Relaxed structures from a DFT study of these cases, among others:
- a bilayer of WSSe (S-W-Se from the bottom) on MoSe2 in AbA BaB stacking; sites lettered from the bottom, anions in capitals, strained to a common lattice
- a bilayer of WSSe (S-W-Se from the bottom) on MoSe2 in AbA CbC stacking; sites lettered from the bottom, anions in capitals, strained to a common lattice
- a bilayer of WSSe (S-W-Se from the bottom) on MoSe2 midway between AbA BaB and AbA CbC stacking; sites lettered from the bottom, anions in capitals, strained to a common lattice
- a bilayer of WSSe (S-W-Se from the bottom) on MoSe2 in AbA AcA stacking; sites lettered from the bottom, anions in capitals, strained to a common lattice
- a bilayer of WSSe (S-W-Se from the bottom) on MoSe2 sliding from AbA BaB to AbA CbC stacking; sites lettered from the bottom, anions in capitals, strained to a common lattice
- a bilayer of WSSe (S-W-Se from the bottom) on MoSe2 with its upper layer shifted 1/6 of the cell's long diagonal from AbA AcA stacking; sites lettered from the bottom, anions in capitals, strained to a common lattice
- a bilayer of WSSe (S-W-Se from the bottom) on MoSe2 with its upper layer shifted 5/12 of the cell's long diagonal from AbA AcA stacking; sites lettered from the bottom, anions in capitals, strained to a common lattice
- a bilayer of WSSe (S-W-Se from the bottom) on MoSe2 with its upper layer shifted 7/12 of the cell's long diagonal from AbA AcA stacking; sites lettered from the bottom, anions in capitals, strained to a common lattice

They can include metastable forms, forms that only their symmetry keeps from distorting, and reference structures, such as a clean host or a free molecule. Many lattices were held, and may come from another functional.

A free-standing sheet (1 S, 1 Se and 1 W atoms), relaxed in r2SCAN+rVV10:
3
Lattice="2.7834 -1.6183 0 2.7834 1.6183 0 0 0 18" pbc="T T F"
S 5.566 0 7.38
W 1.857 0 8.916
Se 5.566 0 10.62

A free-standing sheet (1 S, 1 Se and 1 W atoms), relaxed in r2SCAN+rVV10:
3
Lattice="2.8291 -1.6334 0 2.8291 1.6334 0 0 0 18" pbc="T T F"
S 0 0 7.394
W 1.886 0 8.916
Se 0 0 10.605

A free-standing sheet (1 Mo, 1 S, 3 Se and 1 W atoms), relaxed in r2SCAN+rVV10:
6
Lattice="2.8291 -1.6334 0 2.8291 1.6334 0 0 0 24" pbc="T T F"
Se 0 0 6.836
Mo 1.886 0 8.509
Se 0 0 10.182
S 0 0 13.953
W 3.772 0 15.474
Se 0 0 17.164

A free-standing sheet (1 Mo, 1 S, 3 Se and 1 W atoms), relaxed in r2SCAN+rVV10 with the layers' lateral shift held:
6
Lattice="2.8291 -1.6334 0 2.8291 1.6334 0 0 0 24" pbc="T T F"
Se 0.003 0 6.962
Mo 1.886 0 8.635
Se 5.656 0 10.309
S 0.946 0 13.826
W 4.715 0 15.348
Se 0.941 0 17.038

A free-standing sheet (1 Mo, 1 S, 3 Se and 1 W atoms), relaxed in r2SCAN+rVV10:
6
Lattice="2.8291 -1.6334 0 2.8291 1.6334 0 0 0 24" pbc="T T F"
Se 0 0 7.125
Mo 1.886 0 8.797
Se 0 0 10.472
S 1.886 0 13.663
W 0 0 15.186
Se 1.886 0 16.875

A free-standing sheet (1 Mo, 1 S, 3 Se and 1 W atoms), relaxed in r2SCAN+rVV10 with the layers' lateral shift held:
6
Lattice="2.8291 -1.6334 0 2.8291 1.6334 0 0 0 24" pbc="T T F"
Se 5.657 0 7.101
Mo 1.886 0 8.773
Se 0.001 0 10.447
S 2.356 0 13.688
W 0.471 0 15.21
Se 2.359 0 16.899

A free-standing sheet (1 Mo, 1 S, 3 Se and 1 W atoms), relaxed in r2SCAN+rVV10 with the layers' lateral shift held:
6
Lattice="2.8291 -1.6334 0 2.8291 1.6334 0 0 0 24" pbc="T T F"
Se 5.658 0 7.064
Mo 1.886 0 8.737
Se 0 0 10.411
S 2.829 0 13.724
W 0.943 0 15.246
Se 2.83 0 16.936

A free-standing sheet (1 Mo, 1 S, 3 Se and 1 W atoms), relaxed in r2SCAN+rVV10 with the layers' lateral shift held:
6
Lattice="2.8291 -1.6334 0 2.8291 1.6334 0 0 0 24" pbc="T T F"
Se 0.001 0 7.072
Mo 1.886 0 8.745
Se 5.657 0 10.419
S 3.301 0 13.716
W 1.414 0 15.238
Se 3.3 0 16.928

A free-standing sheet (1 Mo, 1 S, 3 Se and 1 W atoms), relaxed in r2SCAN+rVV10:
6
Lattice="2.8291 -1.6334 0 2.8291 1.6334 0 0 0 24" pbc="T T F"
Se 0 0 7.101
Mo 1.886 0 8.774
Se 0 0 10.447
S 3.772 0 13.688
W 1.886 0 15.209
Se 3.772 0 16.899

A free-standing sheet (1 Mo, 1 S, 3 Se and 1 W atoms), relaxed in r2SCAN+rVV10 with the layers' lateral shift held:
6
Lattice="2.8291 -1.6334 0 2.8291 1.6334 0 0 0 24" pbc="T T F"
Se 5.656 0 6.954
Mo 1.886 0 8.627
Se 0.002 0 10.3
S 4.713 0 13.835
W 2.829 0 15.356
Se 4.717 0 17.046

A free-standing sheet (1 S, 1 Se and 1 W atoms), relaxed in rev-vdW-DF2:
3
Lattice="2.7808 -1.6168 0 2.7808 1.6168 0 0 0 18" pbc="T T F"
S 5.561 0 7.363
W 1.855 0 8.913
Se 5.561 0 10.636

A free-standing sheet (1 S, 1 Se and 1 W atoms), relaxed in rev-vdW-DF2:
3
Lattice="2.8245 -1.6307 0 2.8245 1.6307 0 0 0 18" pbc="T T F"
S 0 0 7.378
W 1.883 0 8.913
Se 0 0 10.622

A free-standing sheet (1 Mo, 1 S, 3 Se and 1 W atoms), relaxed in rev-vdW-DF2:
6
Lattice="2.8245 -1.6307 0 2.8245 1.6307 0 0 0 24" pbc="T T F"
Se 0 0 6.849
Mo 1.883 0 8.539
Se 0 0 10.23
S 0 0 13.906
W 3.766 0 15.441
Se 0 0 17.151

A free-standing sheet (1 Mo, 1 S, 3 Se and 1 W atoms), relaxed in rev-vdW-DF2 with the layers' lateral shift held:
6
Lattice="2.8245 -1.6307 0 2.8245 1.6307 0 0 0 24" pbc="T T F"
Se 0.003 0 6.965
Mo 1.883 0 8.655
Se 5.646 0 10.346
S 0.944 0 13.79
W 4.708 0 15.326
Se 0.939 0 17.035

A free-standing sheet (1 Mo, 1 S, 3 Se and 1 W atoms), relaxed in rev-vdW-DF2:
6
Lattice="2.8245 -1.6307 0 2.8245 1.6307 0 0 0 24" pbc="T T F"
Se 0 0 7.132
Mo 1.883 0 8.821
Se 0 0 10.513
S 1.883 0 13.622
W 0 0 15.159
Se 1.883 0 16.868

A free-standing sheet (1 Mo, 1 S, 3 Se and 1 W atoms), relaxed in rev-vdW-DF2 with the layers' lateral shift held:
6
Lattice="2.8245 -1.6307 0 2.8245 1.6307 0 0 0 24" pbc="T T F"
Se 5.647 0 7.104
Mo 1.883 0 8.793
Se 0.001 0 10.485
S 2.352 0 13.65
W 0.47 0 15.187
Se 2.355 0 16.896

A free-standing sheet (1 Mo, 1 S, 3 Se and 1 W atoms), relaxed in rev-vdW-DF2 with the layers' lateral shift held:
6
Lattice="2.8245 -1.6307 0 2.8245 1.6307 0 0 0 24" pbc="T T F"
Se 5.648 0 7.071
Mo 1.883 0 8.761
Se 0 0 10.453
S 2.824 0 13.683
W 0.941 0 15.219
Se 2.825 0 16.929

A free-standing sheet (1 Mo, 1 S, 3 Se and 1 W atoms), relaxed in rev-vdW-DF2 with the layers' lateral shift held:
6
Lattice="2.8245 -1.6307 0 2.8245 1.6307 0 0 0 24" pbc="T T F"
Se 0.001 0 7.083
Mo 1.883 0 8.773
Se 5.648 0 10.464
S 3.296 0 13.672
W 1.412 0 15.207
Se 3.295 0 16.917

A free-standing sheet (1 Mo, 1 S, 3 Se and 1 W atoms), relaxed in rev-vdW-DF2:
6
Lattice="2.8245 -1.6307 0 2.8245 1.6307 0 0 0 24" pbc="T T F"
Se 0 0 7.109
Mo 1.883 0 8.8
Se 0 0 10.49
S 3.766 0 13.646
W 1.883 0 15.181
Se 3.766 0 16.891

A free-standing sheet (1 Mo, 1 S, 3 Se and 1 W atoms), relaxed in rev-vdW-DF2 with the layers' lateral shift held:
6
Lattice="2.8245 -1.6307 0 2.8245 1.6307 0 0 0 24" pbc="T T F"
Se 5.647 0 6.955
Mo 1.883 0 8.644
Se 0.002 0 10.336
S 4.705 0 13.8
W 2.825 0 15.336
Se 4.709 0 17.045

A free-standing sheet (1 S, 1 Se and 1 W atoms), relaxed in optB86b-vdW:
3
Lattice="2.779 -1.6158 0 2.779 1.6158 0 0 0 18" pbc="T T F"
S 5.557 0 7.363
W 1.854 0 8.913
Se 5.557 0 10.637

A free-standing sheet (1 S, 1 Se and 1 W atoms), relaxed in optB86b-vdW:
3
Lattice="2.8224 -1.6295 0 2.8224 1.6295 0 0 0 18" pbc="T T F"
S 0 0 7.377
W 1.882 0 8.913
Se 0 0 10.623

A free-standing sheet (1 Mo, 1 S, 3 Se and 1 W atoms), relaxed in optB86b-vdW:
6
Lattice="2.8224 -1.6295 0 2.8224 1.6295 0 0 0 24" pbc="T T F"
Se 0 0 6.844
Mo 1.882 0 8.534
Se 0 0 10.227
S 0 0 13.909
W 3.763 0 15.446
Se 0 0 17.156

A free-standing sheet (1 Mo, 1 S, 3 Se and 1 W atoms), relaxed in optB86b-vdW with the layers' lateral shift held:
6
Lattice="2.8224 -1.6295 0 2.8224 1.6295 0 0 0 24" pbc="T T F"
Se 0.003 0 6.958
Mo 1.882 0 8.649
Se 5.642 0 10.341
S 0.943 0 13.795
W 4.704 0 15.331
Se 0.938 0 17.042

A free-standing sheet (1 Mo, 1 S, 3 Se and 1 W atoms), relaxed in optB86b-vdW:
6
Lattice="2.8224 -1.6295 0 2.8224 1.6295 0 0 0 24" pbc="T T F"
Se 0 0 7.123
Mo 1.882 0 8.813
Se 0 0 10.505
S 1.882 0 13.63
W 0 0 15.167
Se 1.882 0 16.877

A free-standing sheet (1 Mo, 1 S, 3 Se and 1 W atoms), relaxed in optB86b-vdW with the layers' lateral shift held:
6
Lattice="2.8224 -1.6295 0 2.8224 1.6295 0 0 0 24" pbc="T T F"
Se 5.643 0 7.095
Mo 1.882 0 8.786
Se 0.001 0 10.478
S 2.351 0 13.657
W 0.47 0 15.194
Se 2.353 0 16.905

A free-standing sheet (1 Mo, 1 S, 3 Se and 1 W atoms), relaxed in optB86b-vdW with the layers' lateral shift held:
6
Lattice="2.8224 -1.6295 0 2.8224 1.6295 0 0 0 24" pbc="T T F"
Se 5.644 0 7.062
Mo 1.882 0 8.753
Se 0 0 10.445
S 2.822 0 13.691
W 0.94 0 15.228
Se 2.823 0 16.938

A free-standing sheet (1 Mo, 1 S, 3 Se and 1 W atoms), relaxed in optB86b-vdW with the layers' lateral shift held:
6
Lattice="2.8224 -1.6295 0 2.8224 1.6295 0 0 0 24" pbc="T T F"
Se 0 0 7.071
Mo 1.882 0 8.762
Se 5.644 0 10.454
S 3.293 0 13.682
W 1.411 0 15.218
Se 3.293 0 16.929

A free-standing sheet (1 Mo, 1 S, 3 Se and 1 W atoms), relaxed in optB86b-vdW:
6
Lattice="2.8224 -1.6295 0 2.8224 1.6295 0 0 0 24" pbc="T T F"
Se 0 0 7.099
Mo 1.882 0 8.789
Se 0 0 10.48
S 3.763 0 13.655
W 1.882 0 15.191
Se 3.763 0 16.902

A free-standing sheet (1 Mo, 1 S, 3 Se and 1 W atoms), relaxed in optB86b-vdW with the layers' lateral shift held:
6
Lattice="2.8224 -1.6295 0 2.8224 1.6295 0 0 0 24" pbc="T T F"
Se 5.643 0 6.948
Mo 1.881 0 8.639
Se 0.002 0 10.331
S 4.702 0 13.805
W 2.823 0 15.341
Se 4.706 0 17.052

A free-standing sheet (1 S, 1 Se and 1 W atoms), relaxed in LDA:
3
Lattice="2.7441 -1.5954 0 2.7441 1.5954 0 0 0 18" pbc="T T F"
S 5.487 0 7.378
W 1.831 0 8.913
Se 5.487 0 10.622

A free-standing sheet (1 S, 1 Se and 1 W atoms), relaxed in LDA:
3
Lattice="2.7848 -1.6078 0 2.7848 1.6078 0 0 0 18" pbc="T T F"
S 0 0 7.392
W 1.857 0 8.913
Se 0 0 10.608

A free-standing sheet (1 Mo, 1 S, 3 Se and 1 W atoms), relaxed in LDA:
6
Lattice="2.7848 -1.6078 0 2.7848 1.6078 0 0 0 24" pbc="T T F"
Se 0 0 6.879
Mo 1.857 0 8.552
Se 0 0 10.226
S 0 0 13.903
W 3.713 0 15.426
Se 0 0 17.121

A free-standing sheet (1 Mo, 1 S, 3 Se and 1 W atoms), relaxed in LDA with the layers' lateral shift held:
6
Lattice="2.7848 -1.6078 0 2.7848 1.6078 0 0 0 24" pbc="T T F"
Se 0.002 0 7.014
Mo 1.856 0 8.687
Se 5.568 0 10.361
S 0.93 0 13.768
W 4.642 0 15.291
Se 0.926 0 16.986

A free-standing sheet (1 Mo, 1 S, 3 Se and 1 W atoms), relaxed in LDA:
6
Lattice="2.7848 -1.6078 0 2.7848 1.6078 0 0 0 24" pbc="T T F"
Se 0 0 7.219
Mo 1.857 0 8.891
Se 0 0 10.567
S 1.857 0 13.562
W 0 0 15.087
Se 1.857 0 16.781

A free-standing sheet (1 Mo, 1 S, 3 Se and 1 W atoms), relaxed in LDA with the layers' lateral shift held:
6
Lattice="2.7848 -1.6078 0 2.7848 1.6078 0 0 0 24" pbc="T T F"
Se 5.568 0 7.184
Mo 1.857 0 8.857
Se 0.001 0 10.532
S 2.319 0 13.597
W 0.464 0 15.121
Se 2.323 0 16.816

A free-standing sheet (1 Mo, 1 S, 3 Se and 1 W atoms), relaxed in LDA with the layers' lateral shift held:
6
Lattice="2.7848 -1.6078 0 2.7848 1.6078 0 0 0 24" pbc="T T F"
Se 5.569 0 7.142
Mo 1.857 0 8.815
Se 0.001 0 10.49
S 2.784 0 13.64
W 0.928 0 15.163
Se 2.786 0 16.858

A free-standing sheet (1 Mo, 1 S, 3 Se and 1 W atoms), relaxed in LDA with the layers' lateral shift held:
6
Lattice="2.7848 -1.6078 0 2.7848 1.6078 0 0 0 24" pbc="T T F"
Se 0 0 7.148
Mo 1.857 0 8.821
Se 0 0 10.495
S 3.249 0 13.634
W 1.392 0 15.157
Se 3.249 0 16.852

A free-standing sheet (1 Mo, 1 S, 3 Se and 1 W atoms), relaxed in LDA:
6
Lattice="2.7848 -1.6078 0 2.7848 1.6078 0 0 0 24" pbc="T T F"
Se 0 0 7.179
Mo 1.857 0 8.852
Se 0 0 10.526
S 3.713 0 13.603
W 1.857 0 15.126
Se 3.713 0 16.821

A free-standing sheet (1 Mo, 1 S, 3 Se and 1 W atoms), relaxed in LDA with the layers' lateral shift held:
6
Lattice="2.7848 -1.6078 0 2.7848 1.6078 0 0 0 24" pbc="T T F"
Se 5.568 0 6.996
Mo 1.857 0 8.669
Se 0.001 0 10.343
S 4.64 0 13.786
W 2.785 0 15.309
Se 4.643 0 17.004

A free-standing sheet (1 Mo, 1 S, 3 Se and 1 W atoms), relaxed in r2SCAN+rVV10 with the layers' lateral shift held:
6
Lattice="2.8291 -1.6334 0 2.8291 1.6334 0 0 0 24" pbc="T T F"
Se 2.829 1.63 7.026
Mo 1.886 0 8.699
Se 2.829 -1.63 10.373
S 2.829 0.406 13.763
W 0.943 0.408 15.284
Se 2.83 0.411 16.974
